Relaxed structures: Pm-3m Ti3AlC(110) on Fd-3m HfMo2(110)

3 cells of Ti3AlC(110) on 2 of HfMo2(110), with [1-11] along [001]; the film is strained by +4.5% and +4.5% in the plane and −2.9% along its normal. The learned potential PET-MAD placed the film on the substrate, for up to three pairs of terminations. DFT then relaxed up to 6 Å on each side of the interface, with the rest of the substrate held and the rest of the film rigid, and the same atoms of each slab alone.

The strained slab of Pm-3m Ti3AlC(110) alone (12 Al, 12 C and 36 Ti atoms), relaxed in r2SCAN+rVV10:
60
Lattice="0 7.5353 0 -10.6565 0 0 0 0 23.04" pbc="T T F"
Ti -6.671 0.918 6.616
Ti -1.323 0.964 6.611
Ti -10.224 3.428 6.617
Ti -4.875 3.474 6.611
Ti -3.12 5.94 6.617
Ti -8.428 5.99 6.612
Al -9.325 0.942 7.816
C -5.772 2.198 7.832
Al -2.22 3.453 7.816
C -9.324 4.709 7.831
Al -5.773 5.965 7.816
C -2.22 7.221 7.831
Ti -3.995 0.943 7.967
Ti -7.547 3.455 7.967
Ti -0.443 5.968 7.967
Ti -6.659 0.942 9.308
Ti -1.331 0.946 9.303
Ti -10.211 3.453 9.307
Ti -4.883 3.458 9.303
Ti -8.435 5.97 9.302
Ti -3.106 5.964 9.308
Al -3.996 0.942 10.736
Al -7.548 3.454 10.736
Al -0.444 5.965 10.736
Ti -9.325 0.941 10.78
C -0.444 2.198 10.754
Ti -2.221 3.453 10.78
C -3.997 4.709 10.754
Ti -5.772 5.965 10.78
C -7.549 7.221 10.754
Ti -6.66 0.941 12.18
Ti -1.334 0.938 12.178
Ti -4.886 3.45 12.178
Ti -10.212 3.453 12.18
Ti -8.438 5.961 12.178
Ti -3.108 5.965 12.18
Ti -3.999 0.939 13.545
Ti -7.551 3.451 13.545
Ti -0.447 5.963 13.545
Al -9.325 0.946 13.624
C -5.773 2.197 13.602
Al -2.221 3.458 13.624
C -9.325 4.709 13.602
Al -5.773 5.969 13.624
C -2.221 7.22 13.602
Ti -1.367 0.893 15.141
Ti -6.632 0.988 15.142
Ti -4.919 3.405 15.141
Ti -10.184 3.5 15.142
Ti -8.471 5.917 15.141
Ti -3.079 6.012 15.142
Al -3.996 0.948 16.293
Al -7.548 3.46 16.293
Al -0.444 5.972 16.293
C -0.445 2.193 16.377
C -3.997 4.705 16.377
C -7.549 7.217 16.377
Ti -9.329 0.939 16.453
Ti -2.225 3.45 16.453
Ti -5.777 5.962 16.453

The interface (12 Al, 12 C, 20 Hf, 40 Mo and 36 Ti atoms), relaxed in r2SCAN+rVV10:
120
Lattice="0 7.5353 0 -10.6565 0 0 0 0 38.4" pbc="T T F"
Mo -7.978 2.856 7.603
Mo -2.65 2.856 7.603
Mo -10.646 6.558 7.598
Mo -5.318 6.558 7.598
Mo -9.318 0.939 8.695
Mo -6.656 0.94 8.699
Mo -3.99 0.939 8.695
Mo -1.328 0.94 8.699
Hf -10.651 3.778 8.772
Hf -5.323 3.778 8.772
Hf -7.986 5.647 8.767
Hf -2.658 5.647 8.767
Mo -7.99 2.85 10.049
Mo -2.662 2.85 10.049
Mo -10.652 6.57 10.051
Mo -5.324 6.57 10.051
Hf -7.991 0.003 11.366
Hf -2.663 0.003 11.366
Hf -5.328 1.888 11.367
Hf 0 1.888 11.367
Mo -9.323 4.71 11.386
Mo -6.659 4.71 11.385
Mo -3.995 4.71 11.386
Mo -1.331 4.71 11.385
Mo -7.992 2.826 12.689
Mo -2.664 2.826 12.689
Mo -5.328 6.593 12.689
Mo 0 6.593 12.689
Mo -9.324 0.942 14.021
Mo -6.66 0.942 14.021
Mo -3.996 0.942 14.021
Mo -1.332 0.942 14.021
Hf -5.328 3.768 14.021
Hf 0 3.768 14.021
Hf -7.992 5.651 14.021
Hf -2.664 5.651 14.021
Mo -7.986 2.833 15.348
Mo -5.322 6.582 15.341
Mo 0 6.588 15.35
Mo -2.659 2.827 15.367
Hf -7.984 0 16.65
Hf -2.633 0.008 16.663
Hf -10.648 1.891 16.675
Hf -5.342 1.874 16.665
Mo -9.326 4.71 16.677
Mo -6.65 4.699 16.707
Mo -3.995 4.676 16.695
Mo -1.32 4.698 16.707
Mo -7.925 2.854 18.038
Mo -5.337 6.522 18.041
Mo -0.01 6.607 18.038
Mo -2.62 2.819 18.109
Mo -3.853 0.706 19.031
Mo -9.132 0.87 19.104
Hf -2.667 5.665 19.245
Hf -10.547 3.718 19.299
Hf -5.233 3.656 19.323
Hf -8.101 5.696 19.274
Mo -6.558 0.933 19.495
Mo -1.261 0.98 19.535
C -2.42 7.321 20.847
Ti -7.908 3.27 20.902
Al -2.408 3.355 20.93
C -9.421 4.807 20.935
Al -5.7 6.216 20.901
Ti -0.314 6.329 20.919
C -5.968 2.347 21.013
Ti -4.193 1.202 21.353
Al -9.793 1.285 21.413
Ti -3.134 6.01 22.338
Ti -6.886 1.024 22.383
Ti -5.23 3.722 22.405
Ti -8.433 6.005 22.368
Ti -1.6 1.02 22.497
Ti -10.511 3.737 22.453
Ti -2.507 3.478 23.828
C -4.161 4.863 23.817
Ti -5.864 6.213 23.809
C -0.649 2.362 23.862
Al -7.761 3.575 23.865
Al -0.605 6.138 23.858
C -7.748 7.341 23.851
Ti -9.524 1.086 23.962
Al -4.192 1.083 23.992
Ti -6.867 1.1 25.282
Ti -1.49 1.089 25.324
Ti -10.448 3.613 25.311
Ti -5.114 3.658 25.297
Ti -8.596 6.08 25.283
Ti -3.234 6.083 25.271
Ti -4.184 1.087 26.732
C -5.96 2.342 26.735
Ti -7.737 3.599 26.732
C -9.512 4.854 26.735
Ti -0.632 6.111 26.732
C -2.408 7.366 26.735
Al -9.511 1.092 26.75
Al -2.407 3.604 26.75
Al -5.959 6.116 26.75
Ti -6.838 1.098 28.158
Ti -1.526 1.076 28.157
Ti -10.39 3.609 28.158
Ti -5.078 3.588 28.157
Ti -8.63 6.099 28.157
Ti -3.285 6.121 28.158
C -0.632 2.345 29.548
C -4.184 4.857 29.548
C -7.737 7.369 29.548
Ti -9.511 1.091 29.579
Ti -2.407 3.603 29.579
Ti -5.959 6.114 29.579
Al -4.181 1.091 29.716
Al -7.733 3.602 29.716
Al -0.629 6.114 29.716
Ti -6.889 1.024 30.921
Ti -1.476 1.146 30.913
Ti -10.441 3.536 30.921
Ti -5.028 3.658 30.913
Ti -3.337 6.048 30.921
Ti -8.58 6.169 30.913

The strained slab of Pm-3m Ti3AlC(110) alone (12 Al, 12 C and 36 Ti atoms), relaxed in r2SCAN+rVV10:
60
Lattice="0 7.5353 0 -10.6565 0 0 0 0 23.04" pbc="T T F"
Ti -4.178 1.089 6.495
Ti -7.73 3.6 6.495
Ti -0.626 6.112 6.495
C -5.953 2.346 6.572
C -9.505 4.858 6.572
C -2.401 7.369 6.572
Al -9.504 1.092 6.734
Al -2.4 3.604 6.734
Al -5.952 6.116 6.734
Ti -6.872 1.048 7.847
Ti -1.482 1.133 7.846
Ti -10.425 3.56 7.847
Ti -5.034 3.645 7.846
Ti -3.32 6.072 7.847
Ti -8.586 6.157 7.846
Al -4.177 1.09 9.39
C -0.626 2.346 9.394
Al -7.729 3.602 9.39
C -4.178 4.858 9.394
Al -0.625 6.114 9.39
C -7.73 7.37 9.394
Ti -9.506 1.09 9.472
Ti -2.402 3.602 9.472
Ti -5.954 6.113 9.472
Ti -6.85 1.079 10.849
Ti -1.505 1.1 10.848
Ti -10.402 3.59 10.849
Ti -5.057 3.612 10.848
Ti -8.609 6.124 10.848
Ti -3.298 6.102 10.849
Al -9.504 1.095 12.282
Ti -4.177 1.09 12.263
C -5.953 2.345 12.267
Ti -7.73 3.602 12.263
Al -2.4 3.607 12.282
C -9.505 4.857 12.267
Al -5.952 6.119 12.282
Ti -0.625 6.114 12.263
C -2.401 7.369 12.267
Ti -6.831 1.101 13.689
Ti -1.519 1.079 13.689
Ti -10.383 3.612 13.689
Ti -5.071 3.591 13.689
Ti -8.623 6.102 13.689
Ti -3.278 6.124 13.689
Ti -9.505 1.094 15.11
C -0.625 2.348 15.079
Ti -2.4 3.606 15.11
C -4.178 4.86 15.079
Ti -5.952 6.117 15.11
C -7.73 7.372 15.079
Al -4.174 1.094 15.247
Al -7.726 3.605 15.247
Al -0.622 6.117 15.247
Ti -1.469 1.149 16.445
Ti -5.021 3.661 16.445
Ti -8.573 6.173 16.445
Ti -6.882 1.027 16.452
Ti -10.434 3.539 16.452
Ti -3.33 6.051 16.452

The interface (12 Al, 12 C, 20 Hf, 40 Mo and 36 Ti atoms), relaxed in r2SCAN+rVV10:
120
Lattice="0 7.5353 0 -10.6565 0 0 0 0 36" pbc="T T F"
Hf -10.653 1.958 6.616
Hf -5.324 1.958 6.616
Mo -9.31 4.705 6.564
Mo -6.645 4.718 6.57
Mo -3.982 4.705 6.564
Mo -1.316 4.718 6.57
Hf -7.992 7.462 6.616
Hf -2.664 7.462 6.616
Mo -7.986 2.847 7.703
Mo -2.658 2.847 7.703
Mo -10.655 6.579 7.708
Mo -5.327 6.579 7.708
Mo -9.326 0.94 9.073
Mo -6.661 0.946 9.073
Mo -3.998 0.94 9.073
Mo -1.333 0.946 9.073
Hf -10.655 3.805 9.128
Hf -5.327 3.805 9.128
Hf -7.993 5.62 9.129
Hf -2.665 5.62 9.129
Mo -7.994 2.804 10.454
Mo -2.666 2.804 10.454
Mo -5.329 6.613 10.455
Mo -0.001 6.613 10.455
Hf -7.992 0 11.754
Hf -2.664 0 11.754
Hf -5.328 1.884 11.754
Hf 0 1.884 11.754
Mo -9.324 4.71 11.754
Mo -6.66 4.71 11.754
Mo -3.996 4.71 11.754
Mo -1.332 4.71 11.754
Mo -7.992 2.826 13.086
Mo -2.664 2.826 13.086
Mo -5.328 6.593 13.086
Mo 0 6.593 13.086
Mo -6.649 0.938 14.448
Mo -9.309 0.961 14.409
Mo -1.342 0.96 14.421
Hf -10.643 3.768 14.4
Hf -5.328 3.763 14.432
Hf -7.975 5.651 14.416
Hf -2.682 5.671 14.417
Mo -4 0.938 14.45
Mo -2.65 2.838 15.726
Mo -0.007 6.63 15.673
Mo -7.982 2.82 15.78
Mo -5.327 6.588 15.802
Hf -7.998 0.015 17.045
Mo -9.352 4.729 17.032
Mo -3.959 4.727 17.039
Mo -1.296 4.798 17.003
Hf -5.286 1.838 17.111
Hf -10.626 1.885 17.052
Mo -6.678 4.684 17.117
Hf -2.701 0.065 17.166
Mo -2.424 3.007 18.349
Mo -0.077 6.705 18.26
Mo -7.909 2.936 18.483
Mo -5.467 6.334 18.521
C -3.42 1.742 19.437
Al -10.483 3.576 19.435
C -6.714 4.593 19.407
Al -2.95 5.612 19.464
Al -6.692 0.855 19.596
Ti -4.991 3.397 19.592
Ti -8.417 5.853 19.586
Ti -1.375 0.865 19.793
C -10.128 7.014 20.136
Ti -9.235 1.19 20.475
Ti -4.182 0.455 20.773
Ti -2.446 3.055 21.09
Ti -7.671 3.41 21.061
Ti -5.956 5.74 21.062
Ti -0.662 5.77 21.125
Ti -6.823 0.756 22.385
C -8.636 1.975 22.366
Ti -10.417 3.21 22.39
Al -5.055 3.208 22.445
C -1.525 4.424 22.445
Ti -3.324 5.625 22.413
C -5.037 7.009 22.442
Al -1.586 0.673 22.536
Al -8.633 5.739 22.456
Ti -9.535 0.668 23.776
Ti -4.173 0.732 23.841
Ti -7.753 3.196 23.878
Ti -2.397 3.209 23.899
Ti -0.636 5.689 23.896
Ti -5.977 5.754 23.876
Al -6.845 0.711 25.317
Ti -1.518 0.706 25.299
C -3.294 1.961 25.302
Al -10.397 3.223 25.317
Ti -5.07 3.218 25.299
C -6.846 4.473 25.302
Ti -8.622 5.73 25.299
Al -3.292 5.734 25.317
C -10.398 6.984 25.302
Ti -9.515 0.694 26.724
Ti -4.171 0.716 26.724
Ti -7.723 3.228 26.724
Ti -2.411 3.206 26.724
Ti -5.963 5.718 26.724
Ti -0.619 5.74 26.724
Ti -6.845 0.709 28.146
C -8.622 1.964 28.115
Ti -10.397 3.221 28.146
C -1.518 4.476 28.115
Ti -3.293 5.733 28.146
C -5.07 6.987 28.115
Al -1.514 0.709 28.283
Al -5.067 3.221 28.283
Al -8.619 5.733 28.283
Ti -4.222 0.643 29.487
Ti -9.466 0.765 29.48
Ti -7.774 3.154 29.487
Ti -2.362 3.276 29.48
Ti -0.67 5.666 29.487
Ti -5.914 5.788 29.48
